Relaxed structures from a DFT study of the reaction O-Hf(C5H5)(NMe2)2* + H2O + H2O → O-Hf(C5H5)(NMe2)(OH)* + HNMe2 + H2O (co-reactant's ligand exchange; following O-H* + HfCp(NMe2)3 → O-Hf(C5H5)(NMe2)2* + HNMe2; the grafted Hf is bonded to one O of the surface) on α-cristobalite SiO2(101) with 4.9 single silanols per nm²

They can include metastable forms and reference structures, such as a clean host or a free molecule. Learned potentials proposed many of the starting structures, and made any amorphous part.

A slab (C9H36HfN2O66Si32), relaxed in r2SCAN+rVV10 with the first 40 atoms held:
146
Lattice="12.8567 0 0 -2.0524 12.6918 0 0 0 27.5" pbc="T T F"
H 7.08 2.814 6
H 3.353 5.987 6
H -0.375 9.16 6
H 8.755 12.333 6
H 1.73 0.184 6.474
H 10.859 3.357 6.474
H 7.132 6.53 6.474
H 3.405 9.703 6.474
O 5.86 1.102 7.332
O 2.133 4.275 7.332
O 11.262 7.448 7.332
O 7.535 10.621 7.332
Si 6.589 2.542 7.355
Si 2.862 5.715 7.355
Si -0.866 8.888 7.355
Si 8.264 12.061 7.355
Si 2.254 0.294 7.843
O 9.266 0.518 7.774
Si 11.383 3.467 7.843
O 5.539 3.691 7.774
Si 7.656 6.64 7.843
O 1.812 6.864 7.774
Si 3.929 9.813 7.843
O 10.942 10.037 7.774
O 0 2.816 7.898
O 9.129 5.989 7.898
O 5.402 9.162 7.898
O 1.675 12.335 7.898
Si 5.232 0.017 8.345
O 2.383 1.84 8.29
Si 1.505 3.19 8.345
O 11.512 5.013 8.29
Si 10.634 6.363 8.345
O 7.785 8.186 8.29
Si 6.907 9.536 8.345
O 4.058 11.358 8.29
O 7.806 2.577 8.414
O 4.078 5.75 8.414
O 0.351 8.923 8.414
O 9.48 12.096 8.414
Si 10.776 11.238 8.848
Si 9.109 1.721 8.851
O 10.408 2.678 8.864
Si 5.376 4.891 8.86
O 6.68 5.845 8.864
Si 1.649 8.065 8.854
O 2.954 9.018 8.865
O -0.774 12.189 8.866
O 5.226 0.618 9.85
O 1.535 3.87 9.8
O 10.667 7.004 9.823
O 6.955 10.169 9.824
O 10.535 10.666 10.339
O 8.941 1.156 10.355
O 5.184 4.333 10.369
O 1.447 7.498 10.355
O 0.144 2.14 11.179
Si 0.881 3.585 11.237
O 9.191 5.345 11.223
O 5.482 8.501 11.219
Si 4.608 0.388 11.328
Si 9.993 6.752 11.259
Si 6.274 9.916 11.256
O 1.758 11.672 11.35
O -0.181 4.752 11.59
O 8.983 7.964 11.598
O 5.264 11.133 11.569
O 3.61 1.604 11.695
Si 9.426 1.376 11.886
Si 5.652 4.527 11.911
Si 1.916 7.687 11.894
Si 11.054 10.855 11.858
O -0.347 10.193 12.024
O 10.908 0.79 12.137
O 7.133 3.929 12.145
O 3.398 7.089 12.116
Si 12.467 1.135 12.341
O 9.519 2.942 12.271
O 2.051 3.637 12.34
O 5.77 6.095 12.299
O 2.019 9.235 12.327
O -1.657 12.417 12.251
O 5.803 0.397 12.423
Si 8.677 4.314 12.371
O 11.147 6.751 12.395
Si 4.94 7.476 12.358
O 7.42 9.924 12.398
Si 1.167 10.611 12.429
Si -0.394 5.873 12.739
Si 5.09 12.239 12.744
O 8.387 0.576 12.826
Si 3.331 2.753 12.807
O 0.881 6.864 12.834
Si 8.75 9.077 12.751
O 10.009 10.092 12.84
O 4.622 3.738 12.878
O -0.124 1.867 13.778
O 8.906 5.022 13.826
O 5.128 8.209 13.81
O 1.258 11.219 13.905
H 0.815 1.956 14.024
H 4.903 10.512 14.127
O 2.833 2.149 14.213
H 9.812 4.975 14.163
O -0.735 5.144 14.158
H 6.018 8.18 14.184
O 8.446 8.341 14.173
O 4.96 11.475 14.171
H -0.413 4.242 14.269
H 8.714 7.417 14.251
H 3.249 1.472 14.849
H 10.766 11.699 14.81
H 3.083 8.94 15.026
H 1.286 0.126 15.134
H 5.678 0.389 15.405
C -1.471 12.122 15.607
H 5.255 2.056 15.815
H 10.754 9.539 15.832
Hf 1.213 11.31 15.875
C 2.734 9.354 15.96
C 5.152 1.009 16.133
N 3.738 0.631 16.211
H 12.79 0.034 16.258
N -0.76 11.082 16.346
H 0.882 8.188 16.354
H 4.244 10.933 16.406
C 1.575 8.956 16.666
C 11.189 10.01 16.722
C 3.352 10.398 16.695
H 3.136 2.523 16.933
H 5.652 0.905 17.104
C 3.057 1.463 17.205
H 1.995 1.214 17.252
H -1.148 9.249 17.301
H 10.358 10.387 17.331
C 1.481 9.752 17.834
C 2.578 10.643 17.855
H 3.484 1.332 18.205
H -0.723 11.69 18.168
H 0.702 9.707 18.58
H 2.758 11.392 18.614
O -0.81 11.871 19.131
H -1.51 12.524 19.21
H 0.75 12.374 19.94
O 1.619 12.651 20.284
H 1.631 12.355 21.196

A slab (C9H36HfN2O66Si32), relaxed in r2SCAN+rVV10 with the first 40 atoms held:
146
Lattice="12.8567 0 0 -2.0524 12.6918 0 0 0 27.5" pbc="T T F"
H 7.08 2.814 6
H 3.353 5.987 6
H -0.375 9.16 6
H 8.755 12.333 6
H 1.73 0.184 6.474
H 10.859 3.357 6.474
H 7.132 6.53 6.474
H 3.405 9.703 6.474
O 5.86 1.102 7.332
O 2.133 4.275 7.332
O 11.262 7.448 7.332
O 7.535 10.621 7.332
Si 6.589 2.542 7.355
Si 2.862 5.715 7.355
Si -0.866 8.888 7.355
Si 8.264 12.061 7.355
Si 2.254 0.294 7.843
O 9.266 0.518 7.774
Si 11.383 3.467 7.843
O 5.539 3.691 7.774
Si 7.656 6.64 7.843
O 1.812 6.864 7.774
Si 3.929 9.813 7.843
O 10.942 10.037 7.774
O 0 2.816 7.898
O 9.129 5.989 7.898
O 5.402 9.162 7.898
O 1.675 12.335 7.898
Si 5.232 0.017 8.345
O 2.383 1.84 8.29
Si 1.505 3.19 8.345
O 11.512 5.013 8.29
Si 10.634 6.363 8.345
O 7.785 8.186 8.29
Si 6.907 9.536 8.345
O 4.058 11.358 8.29
O 7.806 2.577 8.414
O 4.078 5.75 8.414
O 0.351 8.923 8.414
O 9.48 12.096 8.414
Si 9.11 1.722 8.849
Si 10.777 11.238 8.844
O 10.408 2.681 8.863
Si 5.375 4.89 8.861
O 6.679 5.845 8.864
Si 1.65 8.068 8.861
O 2.956 9.019 8.862
O -0.775 12.191 8.865
O 1.523 3.879 9.796
O 10.665 7.009 9.821
O 6.96 10.17 9.821
O 5.21 0.586 9.863
O 10.542 10.643 10.323
O 8.951 1.16 10.353
O 5.182 4.319 10.365
O 1.461 7.547 10.384
O 0.113 2.192 11.208
Si 0.866 3.627 11.238
O 9.154 5.381 11.221
O 5.424 8.541 11.205
Si 6.241 9.942 11.236
Si 4.592 0.405 11.349
Si 9.968 6.78 11.25
O 5.262 11.189 11.519
O 1.704 11.717 11.453
O -0.183 4.811 11.577
O 8.961 8.001 11.565
O 3.624 1.658 11.666
Si 11.027 10.869 11.846
Si 9.426 1.407 11.882
Si 5.634 4.54 11.908
Si 1.897 7.75 11.935
O -0.384 10.208 12.08
O 10.9 0.823 12.164
O 9.512 2.979 12.245
O 7.114 3.951 12.168
O 5.746 6.119 12.248
O 3.376 7.152 12.188
O -1.672 12.44 12.186
O 2.042 3.684 12.333
O 5.795 0.409 12.439
Si 12.463 1.156 12.353
Si 8.661 4.341 12.37
O 11.112 6.782 12.398
Si 4.934 7.506 12.361
O 1.979 9.289 12.407
O 7.365 9.937 12.4
Si 1.11 10.659 12.538
Si -0.418 5.917 12.736
Si 8.71 9.102 12.725
Si 5.098 12.265 12.723
O 8.375 0.622 12.817
Si 3.311 2.782 12.795
O 9.945 10.139 12.812
O 4.601 3.772 12.89
O 0.846 6.919 12.852
O -0.091 1.819 13.811
O 8.908 5.041 13.826
O 5.225 8.211 13.807
H 0.857 1.883 14.043
O 1.142 11.254 14.023
H 9.819 4.995 14.149
O -0.764 5.176 14.148
H 6.135 8.143 14.129
O 8.396 8.341 14.136
H 5.201 10.517 14.105
O 5.009 11.462 14.132
O 2.792 2.136 14.172
H 8.718 7.435 14.225
H -0.39 4.298 14.286
H -0.965 9.156 14.426
H -1.666 11.732 14.511
H 3.375 9.553 14.708
H 3.2 1.429 14.797
H 5.539 0.062 15.035
H 5.339 1.812 15.175
H 10.486 9.177 15.493
C -1.278 9.261 15.472
H 1.315 8.125 15.563
C -1.673 11.642 15.599
C 5.206 0.854 15.699
C 2.955 9.608 15.696
H 10.136 11.545 15.916
H -0.868 8.424 16.04
Hf 1.144 11.272 16.025
H -1.309 12.592 16.011
N 3.808 0.649 16.087
N -0.857 10.523 16.078
C 1.858 8.848 16.153
H 5.873 0.865 16.573
H 3.71 2.68 16.641
H 4.192 11.158 16.703
C 3.376 10.455 16.75
C 3.435 1.693 17.033
H 2.36 1.7 17.213
C 1.584 9.229 17.487
H -1.285 10.291 17.523
C 2.529 10.213 17.858
H 3.958 1.589 18
O 0.206 12.063 17.961
H 0.776 8.865 18.104
H -0.433 11.439 18.445
O -1.417 10.254 18.579
H 0.687 12.616 18.579
H 10.521 10.468 18.761
H 2.58 10.712 18.814

A slab (C9H36HfN2O66Si32), relaxed in r2SCAN+rVV10 with the first 40 atoms held:
146
Lattice="12.8567 0 0 -2.0524 12.6918 0 0 0 27.5" pbc="T T F"
H 7.08 2.814 6
H 3.353 5.987 6
H -0.375 9.16 6
H 8.755 12.333 6
H 1.73 0.184 6.474
H 10.859 3.357 6.474
H 7.132 6.53 6.474
H 3.405 9.703 6.474
O 5.86 1.102 7.332
O 2.133 4.275 7.332
O 11.262 7.448 7.332
O 7.535 10.621 7.332
Si 6.589 2.542 7.355
Si 2.862 5.715 7.355
Si -0.866 8.888 7.355
Si 8.264 12.061 7.355
Si 2.254 0.294 7.843
O 9.266 0.518 7.774
Si 11.383 3.467 7.843
O 5.539 3.691 7.774
Si 7.656 6.64 7.843
O 1.812 6.864 7.774
Si 3.929 9.813 7.843
O 10.942 10.037 7.774
O 0 2.816 7.898
O 9.129 5.989 7.898
O 5.402 9.162 7.898
O 1.675 12.335 7.898
Si 5.232 0.017 8.345
O 2.383 1.84 8.29
Si 1.505 3.19 8.345
O 11.512 5.013 8.29
Si 10.634 6.363 8.345
O 7.785 8.186 8.29
Si 6.907 9.536 8.345
O 4.058 11.358 8.29
O 7.806 2.577 8.414
O 4.078 5.75 8.414
O 0.351 8.923 8.414
O 9.48 12.096 8.414
Si 10.776 11.238 8.849
Si 9.108 1.721 8.851
O 10.408 2.678 8.864
Si 5.376 4.891 8.86
O 6.68 5.846 8.864
Si 1.649 8.065 8.854
O 2.954 9.018 8.865
O -0.774 12.188 8.866
O 1.534 3.87 9.8
O 10.667 7.005 9.822
O 6.958 10.168 9.824
O 5.225 0.617 9.85
O 10.536 10.667 10.34
O 8.936 1.157 10.355
O 5.185 4.333 10.368
O 1.447 7.497 10.356
O 0.151 2.134 11.176
Si 0.883 3.58 11.239
O 9.197 5.341 11.221
O 5.482 8.499 11.217
Si 4.61 0.386 11.33
Si 9.996 6.749 11.259
Si 6.276 9.914 11.255
O 1.76 11.67 11.352
O -0.18 4.744 11.597
O 8.985 7.959 11.601
O 5.267 11.131 11.568
O 3.613 1.601 11.699
Si 9.428 1.373 11.884
Si 5.657 4.527 11.908
Si 1.916 7.683 11.894
Si 11.055 10.854 11.859
O -0.346 10.192 12.025
O 10.91 0.785 12.121
O 7.137 3.928 12.14
O 3.4 7.087 12.117
Si 12.466 1.134 12.339
O 9.521 2.938 12.273
O 2.056 3.635 12.339
O 5.775 6.096 12.297
O 2.018 9.231 12.33
O -1.655 12.416 12.254
O 5.806 0.394 12.424
Si 8.682 4.311 12.369
O 11.152 6.748 12.391
Si 4.941 7.474 12.356
O 7.42 9.918 12.4
Si 1.168 10.608 12.429
Si -0.392 5.868 12.744
Si 5.093 12.236 12.743
O 8.391 0.572 12.826
Si 3.336 2.755 12.808
O 0.884 6.858 12.835
Si 8.753 9.073 12.753
O 10.01 10.09 12.841
O 4.627 3.74 12.876
O -0.142 1.872 13.772
O 8.908 5.022 13.824
O 5.131 8.208 13.809
O 1.259 11.215 13.906
H 0.788 1.953 14.046
H 4.92 10.504 14.119
O 2.847 2.158 14.219
H 9.81 4.965 14.169
O -0.739 5.152 14.167
H 8.713 7.409 14.244
H 6.023 8.179 14.178
O 8.452 8.336 14.175
O 4.956 11.467 14.168
H -0.419 4.252 14.299
H 3.273 1.487 14.848
H 10.791 11.751 14.829
H 3.097 8.953 15.038
H 1.341 0.147 15.125
H 5.716 0.386 15.402
C -1.436 12.175 15.617
H 5.295 2.055 15.811
H 10.712 9.618 15.9
Hf 1.219 11.324 15.873
C 2.745 9.367 15.971
C 5.191 1.008 16.129
N 3.779 0.633 16.214
H 0 0.117 16.265
H 0.89 8.201 16.36
H 4.255 10.945 16.417
N -0.744 11.124 16.368
C 1.583 8.969 16.673
C 3.362 10.411 16.704
C 11.18 10.088 16.773
H 3.234 2.525 16.975
H 5.699 0.905 17.098
H 2.022 1.269 17.213
C 3.096 1.462 17.207
H -1.171 9.313 17.349
H 10.366 10.503 17.384
C 1.487 9.764 17.841
C 2.583 10.654 17.861
H 3.482 1.285 18.22
H -0.685 11.788 18.178
O 12.522 1.621 18.304
H 0.706 9.72 18.584
H 2.777 11.404 18.614
H 0.214 0.932 18.718
H -0.252 2.384 18.88
O -0.816 12.12 19.095
H -1.39 11.472 19.513

A slab (C9H36HfN2O66Si32), relaxed in r2SCAN+rVV10 with the first 40 atoms held:
146
Lattice="12.8567 0 0 -2.0524 12.6918 0 0 0 27.5" pbc="T T F"
H 7.08 2.814 6
H 3.353 5.987 6
H -0.375 9.16 6
H 8.755 12.333 6
H 1.73 0.184 6.474
H 10.859 3.357 6.474
H 7.132 6.53 6.474
H 3.405 9.703 6.474
O 5.86 1.102 7.332
O 2.133 4.275 7.332
O 11.262 7.448 7.332
O 7.535 10.621 7.332
Si 6.589 2.542 7.355
Si 2.862 5.715 7.355
Si -0.866 8.888 7.355
Si 8.264 12.061 7.355
Si 2.254 0.294 7.843
O 9.266 0.518 7.774
Si 11.383 3.467 7.843
O 5.539 3.691 7.774
Si 7.656 6.64 7.843
O 1.812 6.864 7.774
Si 3.929 9.813 7.843
O 10.942 10.037 7.774
O 0 2.816 7.898
O 9.129 5.989 7.898
O 5.402 9.162 7.898
O 1.675 12.335 7.898
Si 5.232 0.017 8.345
O 2.383 1.84 8.29
Si 1.505 3.19 8.345
O 11.512 5.013 8.29
Si 10.634 6.363 8.345
O 7.785 8.186 8.29
Si 6.907 9.536 8.345
O 4.058 11.358 8.29
O 7.806 2.577 8.414
O 4.078 5.75 8.414
O 0.351 8.923 8.414
O 9.48 12.096 8.414
Si 10.776 11.238 8.849
Si 9.109 1.721 8.851
O 10.408 2.678 8.863
Si 5.376 4.891 8.86
O 6.68 5.845 8.864
Si 1.649 8.065 8.854
O 2.954 9.018 8.865
O -0.774 12.189 8.866
O 5.225 0.618 9.85
O 1.535 3.87 9.8
O 10.666 7.005 9.823
O 6.955 10.169 9.824
O 10.536 10.666 10.339
O 8.94 1.157 10.355
O 5.185 4.333 10.369
O 1.446 7.498 10.355
O 0.142 2.142 11.18
Si 0.88 3.586 11.237
O 9.19 5.346 11.223
O 5.479 8.502 11.219
Si 4.607 0.389 11.328
Si 9.992 6.753 11.259
Si 6.273 9.918 11.256
O 1.755 11.674 11.352
O -0.181 4.754 11.589
O 8.982 7.965 11.597
O 5.264 11.136 11.567
O 3.61 1.607 11.692
Si 9.425 1.377 11.886
Si 5.652 4.528 11.912
Si 1.914 7.688 11.894
Si 11.054 10.856 11.859
O -0.348 10.195 12.028
O 10.907 0.791 12.136
O 7.132 3.931 12.148
O 3.397 7.089 12.116
Si 12.465 1.137 12.341
O 9.518 2.943 12.271
O 2.049 3.638 12.341
O 5.77 6.097 12.298
O 2.018 9.237 12.325
O -1.658 12.419 12.251
O 5.802 0.398 12.423
Si 8.677 4.315 12.371
O 11.146 6.753 12.394
Si 4.938 7.477 12.358
O 7.418 9.924 12.398
Si 1.167 10.613 12.432
Si -0.395 5.875 12.739
Si 5.089 12.24 12.743
O 8.386 0.578 12.826
Si 3.331 2.754 12.806
O 0.88 6.866 12.834
Si 8.749 9.077 12.751
O 10.007 10.094 12.84
O 4.62 3.741 12.878
O -0.127 1.868 13.778
O 8.908 5.024 13.826
O 5.125 8.21 13.81
O 1.26 11.217 13.909
H 0.812 1.957 14.026
H 4.897 10.512 14.123
O 2.834 2.146 14.21
H 9.814 4.978 14.162
O -0.737 5.145 14.156
H 8.712 7.416 14.249
H 6.015 8.182 14.185
O 8.445 8.34 14.172
O 4.959 11.474 14.169
H -0.416 4.242 14.265
H 3.253 1.472 14.847
H 10.773 11.699 14.815
H 3.066 8.925 15.038
H 1.292 0.13 15.128
H 5.689 0.384 15.414
C -1.464 12.129 15.608
H 5.264 2.057 15.801
H 10.762 9.545 15.86
Hf 1.219 11.316 15.88
C 2.726 9.349 15.972
C 5.16 1.014 16.132
N 3.747 0.637 16.212
H 12.797 0.045 16.254
H 0.866 8.201 16.385
H 4.251 10.919 16.395
N -0.752 11.096 16.357
C 1.568 8.966 16.687
C 11.194 10.029 16.745
C 3.356 10.395 16.693
H 3.148 2.535 16.919
H 5.659 0.922 17.106
H 2.001 1.232 17.24
C 3.064 1.477 17.198
H -1.146 9.278 17.338
H 10.361 10.417 17.345
C 1.488 9.772 17.85
C 2.592 10.655 17.856
H 3.486 1.351 18.201
H -0.71 11.72 18.179
H 0.713 9.739 18.601
H 2.783 11.407 18.609
O -0.796 11.904 19.141
H -1.479 12.574 19.217
H 0.775 12.396 19.94
O 1.648 12.671 20.276
H 1.657 12.399 21.196

A slab (C7H27HfNO65Si32), relaxed in r2SCAN+rVV10 with the first 40 atoms held:
133
Lattice="12.8567 0 0 -2.0524 12.6918 0 0 0 27.5" pbc="T T F"
H 7.08 2.814 6
H 3.353 5.987 6
H -0.375 9.16 6
H 8.755 12.333 6
H 1.73 0.184 6.474
H 10.859 3.357 6.474
H 7.132 6.53 6.474
H 3.405 9.703 6.474
O 5.86 1.102 7.332
O 2.133 4.275 7.332
O 11.262 7.448 7.332
O 7.535 10.621 7.332
Si 6.589 2.542 7.355
Si 2.862 5.715 7.355
Si -0.866 8.888 7.355
Si 8.264 12.061 7.355
Si 2.254 0.294 7.843
O 9.266 0.518 7.774
Si 11.383 3.467 7.843
O 5.539 3.691 7.774
Si 7.656 6.64 7.843
O 1.812 6.864 7.774
Si 3.929 9.813 7.843
O 10.942 10.037 7.774
O 0 2.816 7.898
O 9.129 5.989 7.898
O 5.402 9.162 7.898
O 1.675 12.335 7.898
Si 5.232 0.017 8.345
O 2.383 1.84 8.29
Si 1.505 3.19 8.345
O 11.512 5.013 8.29
Si 10.634 6.363 8.345
O 7.785 8.186 8.29
Si 6.907 9.536 8.345
O 4.058 11.358 8.29
O 7.806 2.577 8.414
O 4.078 5.75 8.414
O 0.351 8.923 8.414
O 9.48 12.096 8.414
Si 10.773 11.237 8.847
Si 9.11 1.72 8.852
O 10.408 2.679 8.863
Si 5.378 4.891 8.85
O 6.679 5.848 8.863
Si 1.651 8.064 8.853
O 2.952 9.022 8.864
O -0.775 12.186 8.867
O 5.242 0.642 9.838
O 1.534 3.831 9.823
O 10.683 7.013 9.818
O 6.906 10.184 9.826
O 5.197 4.298 10.341
O 1.476 7.469 10.347
O 10.5 10.659 10.329
O 8.958 1.149 10.356
O 0.154 2.115 11.249
O 9.241 5.322 11.2
Si 4.607 0.396 11.303
Si 0.895 3.556 11.272
Si 10.018 6.741 11.254
O 5.498 8.515 11.263
Si 6.281 9.933 11.291
O 1.76 11.677 11.273
O -0.15 4.738 11.624
O 8.987 7.93 11.6
O 3.605 1.607 11.68
O 5.271 11.123 11.698
Si 11.063 10.807 11.835
Si 9.452 1.365 11.885
Si 5.705 4.516 11.864
Si 1.96 7.673 11.879
O -0.33 10.142 11.905
O 10.92 0.746 12.147
O 7.179 3.9 12.092
O 3.434 7.069 12.132
O 5.83 6.084 12.214
O 9.576 2.932 12.261
Si 8.719 4.294 12.345
O 2.055 9.237 12.262
Si 1.168 10.589 12.321
O -1.636 12.359 12.259
O 5.781 0.398 12.416
Si 12.481 1.071 12.378
O 2.059 3.605 12.388
O 11.175 6.75 12.385
Si 4.983 7.449 12.373
O 7.475 9.937 12.382
Si -0.364 5.886 12.748
O 8.388 0.611 12.831
Si 3.386 2.768 12.796
O 4.671 3.751 12.84
O 0.914 6.875 12.829
Si 8.771 9.05 12.75
O 10.061 10.026 12.843
Si 5.082 12.286 12.812
O 8.918 5.011 13.801
O 1.21 11.201 13.798
O -0.11 1.725 13.851
O 5.19 8.07 13.86
H 0.819 1.764 14.124
H 6.102 8.215 14.146
H 9.814 4.959 14.161
O -0.712 5.197 14.185
H 8.681 7.389 14.243
O 8.43 8.317 14.165
O 3.03 2.166 14.253
O 4.955 11.74 14.33
H -0.31 4.343 14.371
H 4.325 11.043 14.595
H 3.726 1.704 14.78
H 1.8 8.804 15.089
H -1.519 12.087 15.245
H 5.585 0.548 15.251
H 3.441 8.249 15.402
O 4.706 0.603 15.653
Hf 1.607 11.611 15.66
C 2.621 8.844 15.813
N 3.041 10.224 16.049
C -0.868 11.916 16.09
H -0.828 9.695 16.233
C -0.499 10.653 16.611
H 1.795 1.284 16.683
H 2.273 8.369 16.742
H 4.982 9.744 16.722
C 1.845 0.218 16.849
C 4.094 10.3 17.048
H 4.391 11.337 17.213
C 0.384 10.866 17.7
C 0.564 12.262 17.844
H 3.77 9.873 18.009
H 0.84 10.098 18.307
H 3.252 0.06 18.567

A slab (C7H27HfNO65Si32), relaxed in r2SCAN+rVV10 with the first 40 atoms held:
133
Lattice="12.8567 0 0 -2.0524 12.6918 0 0 0 27.5" pbc="T T F"
H 7.08 2.814 6
H 3.353 5.987 6
H -0.375 9.16 6
H 8.755 12.333 6
H 1.73 0.184 6.474
H 10.859 3.357 6.474
H 7.132 6.53 6.474
H 3.405 9.703 6.474
O 5.86 1.102 7.332
O 2.133 4.275 7.332
O 11.262 7.448 7.332
O 7.535 10.621 7.332
Si 6.589 2.542 7.355
Si 2.862 5.715 7.355
Si -0.866 8.888 7.355
Si 8.264 12.061 7.355
Si 2.254 0.294 7.843
O 9.266 0.518 7.774
Si 11.383 3.467 7.843
O 5.539 3.691 7.774
Si 7.656 6.64 7.843
O 1.812 6.864 7.774
Si 3.929 9.813 7.843
O 10.942 10.037 7.774
O 0 2.816 7.898
O 9.129 5.989 7.898
O 5.402 9.162 7.898
O 1.675 12.335 7.898
Si 5.232 0.017 8.345
O 2.383 1.84 8.29
Si 1.505 3.19 8.345
O 11.512 5.013 8.29
Si 10.634 6.363 8.345
O 7.785 8.186 8.29
Si 6.907 9.536 8.345
O 4.058 11.358 8.29
O 7.806 2.577 8.414
O 4.078 5.75 8.414
O 0.351 8.923 8.414
O 9.48 12.096 8.414
Si 10.773 11.237 8.847
Si 9.109 1.72 8.852
O 10.408 2.679 8.863
Si 5.378 4.891 8.85
O 6.679 5.848 8.863
Si 1.651 8.064 8.853
O 2.951 9.022 8.864
O -0.775 12.186 8.867
O 5.242 0.642 9.838
O 1.534 3.832 9.822
O 10.683 7.013 9.818
O 6.906 10.184 9.826
O 5.197 4.297 10.341
O 1.477 7.47 10.347
O 10.5 10.659 10.329
O 8.958 1.15 10.356
O 0.154 2.115 11.248
O 9.242 5.322 11.2
Si 4.608 0.396 11.303
Si 0.895 3.557 11.272
Si 10.018 6.741 11.254
O 5.498 8.516 11.262
Si 6.282 9.932 11.291
O 1.762 11.677 11.274
O -0.15 4.738 11.626
O 8.987 7.93 11.599
O 3.606 1.607 11.681
O 5.272 11.123 11.699
Si 11.064 10.806 11.835
Si 9.452 1.365 11.885
Si 5.706 4.515 11.863
Si 1.961 7.674 11.88
O -0.329 10.142 11.903
O 10.921 0.746 12.145
O 7.18 3.899 12.092
O 3.435 7.069 12.133
O 5.831 6.084 12.212
O 9.577 2.932 12.261
Si 8.719 4.294 12.345
O 2.056 9.237 12.262
Si 1.169 10.589 12.321
O -1.635 12.359 12.257
O 5.782 0.398 12.417
Si 12.481 1.071 12.376
O 2.06 3.605 12.388
O 11.176 6.751 12.385
Si 4.984 7.448 12.373
O 7.476 9.936 12.382
Si -0.364 5.887 12.748
Si 8.772 9.05 12.75
O 8.39 0.611 12.832
Si 3.386 2.768 12.796
O 4.672 3.751 12.84
O 0.914 6.876 12.829
O 10.063 10.025 12.843
Si 5.083 12.286 12.813
O -0.111 1.725 13.849
O 8.919 5.011 13.8
O 1.209 11.199 13.798
O 5.194 8.068 13.859
H 0.818 1.767 14.123
H 6.106 8.211 14.145
H 9.814 4.959 14.161
O -0.714 5.201 14.186
H 8.687 7.389 14.244
O 8.433 8.316 14.165
O 3.029 2.167 14.254
O 4.956 11.74 14.33
H -0.309 4.348 14.374
H 4.327 11.042 14.596
H 3.724 1.703 14.781
H 1.81 8.799 15.082
H 5.582 0.551 15.251
H -1.513 12.138 15.256
H 3.452 8.249 15.4
O 4.703 0.603 15.654
Hf 1.606 11.609 15.66
C 2.628 8.841 15.809
N 3.042 10.223 16.046
C -0.863 11.941 16.096
H -0.85 9.716 16.186
C -0.51 10.661 16.587
H 1.822 1.286 16.737
H 2.28 8.364 16.736
H 4.975 9.746 16.744
C 1.859 0.216 16.878
C 4.084 10.306 17.056
H 4.382 11.344 17.214
C 0.375 10.837 17.682
C 0.571 12.228 17.858
H 3.751 9.889 18.017
H 0.82 10.051 18.272
H 3.264 0.001 18.594

A slab (C7H27HfNO65Si32), relaxed in r2SCAN+rVV10 with the first 40 atoms held:
133
Lattice="12.8567 0 0 -2.0524 12.6918 0 0 0 27.5" pbc="T T F"
H 7.08 2.814 6
H 3.353 5.987 6
H -0.375 9.16 6
H 8.755 12.333 6
H 1.73 0.184 6.474
H 10.859 3.357 6.474
H 7.132 6.53 6.474
H 3.405 9.703 6.474
O 5.86 1.102 7.332
O 2.133 4.275 7.332
O 11.262 7.448 7.332
O 7.535 10.621 7.332
Si 6.589 2.542 7.355
Si 2.862 5.715 7.355
Si -0.866 8.888 7.355
Si 8.264 12.061 7.355
Si 2.254 0.294 7.843
O 9.266 0.518 7.774
Si 11.383 3.467 7.843
O 5.539 3.691 7.774
Si 7.656 6.64 7.843
O 1.812 6.864 7.774
Si 3.929 9.813 7.843
O 10.942 10.037 7.774
O 0 2.816 7.898
O 9.129 5.989 7.898
O 5.402 9.162 7.898
O 1.675 12.335 7.898
Si 5.232 0.017 8.345
O 2.383 1.84 8.29
Si 1.505 3.19 8.345
O 11.512 5.013 8.29
Si 10.634 6.363 8.345
O 7.785 8.186 8.29
Si 6.907 9.536 8.345
O 4.058 11.358 8.29
O 7.806 2.577 8.414
O 4.078 5.75 8.414
O 0.351 8.923 8.414
O 9.48 12.096 8.414
Si 10.773 11.237 8.846
Si 9.109 1.719 8.854
O 10.408 2.678 8.863
Si 5.379 4.893 8.853
O 6.681 5.849 8.863
Si 1.65 8.064 8.852
O 2.953 9.02 8.864
O -0.775 12.185 8.867
O 5.233 0.636 9.841
O 1.528 3.826 9.824
O 10.68 7.011 9.819
O 6.935 10.182 9.823
O 1.464 7.477 10.347
O 10.497 10.651 10.323
O 8.952 1.149 10.359
O 5.202 4.33 10.357
O 9.257 5.305 11.204
O 5.497 8.507 11.229
Si 4.612 0.402 11.316
O 0.155 2.116 11.271
Si 0.899 3.555 11.28
Si 10.019 6.732 11.256
Si 6.288 9.921 11.271
O 1.771 11.68 11.309
O -0.149 4.739 11.627
O 8.975 7.911 11.603
O 5.275 11.118 11.644
O 3.618 1.616 11.696
Si 11.065 10.798 11.827
Si 9.451 1.351 11.889
Si 5.703 4.538 11.884
Si 1.949 7.679 11.878
O -0.327 10.133 11.891
O 10.922 0.739 12.138
O 7.179 3.925 12.109
O 3.428 7.074 12.11
O -1.634 12.349 12.249
O 9.56 2.915 12.279
O 5.824 6.105 12.268
O 2.057 9.237 12.276
Si 1.162 10.587 12.343
O 5.807 0.415 12.41
Si 12.484 1.059 12.389
O 2.072 3.622 12.384
Si 8.725 4.291 12.356
O 11.175 6.751 12.388
Si 4.968 7.468 12.359
O 7.46 9.919 12.388
Si 8.766 9.038 12.747
O 8.396 0.579 12.837
Si 3.387 2.778 12.812
Si -0.363 5.885 12.75
O 0.913 6.876 12.832
O 10.056 10.013 12.828
Si 5.082 12.261 12.777
O 4.672 3.765 12.852
O 8.94 5.01 13.809
O 5.153 8.174 13.824
O 1.158 11.183 13.821
O -0.12 1.693 13.868
H 0.773 1.574 14.229
H 9.841 4.959 14.158
O -0.715 5.201 14.189
H 6.051 8.156 14.18
O 8.432 8.315 14.169
O 4.887 11.579 14.242
O 3.027 2.192 14.267
H 8.711 7.396 14.26
H 4.893 10.616 14.259
H -0.27 4.374 14.403
H 3.678 1.684 14.801
H 3.119 9.013 15.136
H -1.428 10.738 15.142
H 10.4 12.154 15.355
Hf 1.326 11.609 15.718
O 4.491 0.545 15.79
H 5.448 0.614 15.809
C -1.677 11.549 15.835
H 0.585 8.553 15.868
C 2.624 9.443 15.995
N -0.505 12.35 16.142
C 1.281 9.202 16.381
H 0.473 1.386 16.691
H 10.745 11.095 16.739
C 3.184 10.353 16.916
H 4.185 10.757 16.881
C 1.258 0.723 17.081
H 2.148 1.329 17.261
C 1.018 9.954 17.553
C 2.192 10.676 17.876
H 0.902 0.334 18.047
H 0.084 9.985 18.092
H 2.31 11.359 18.704
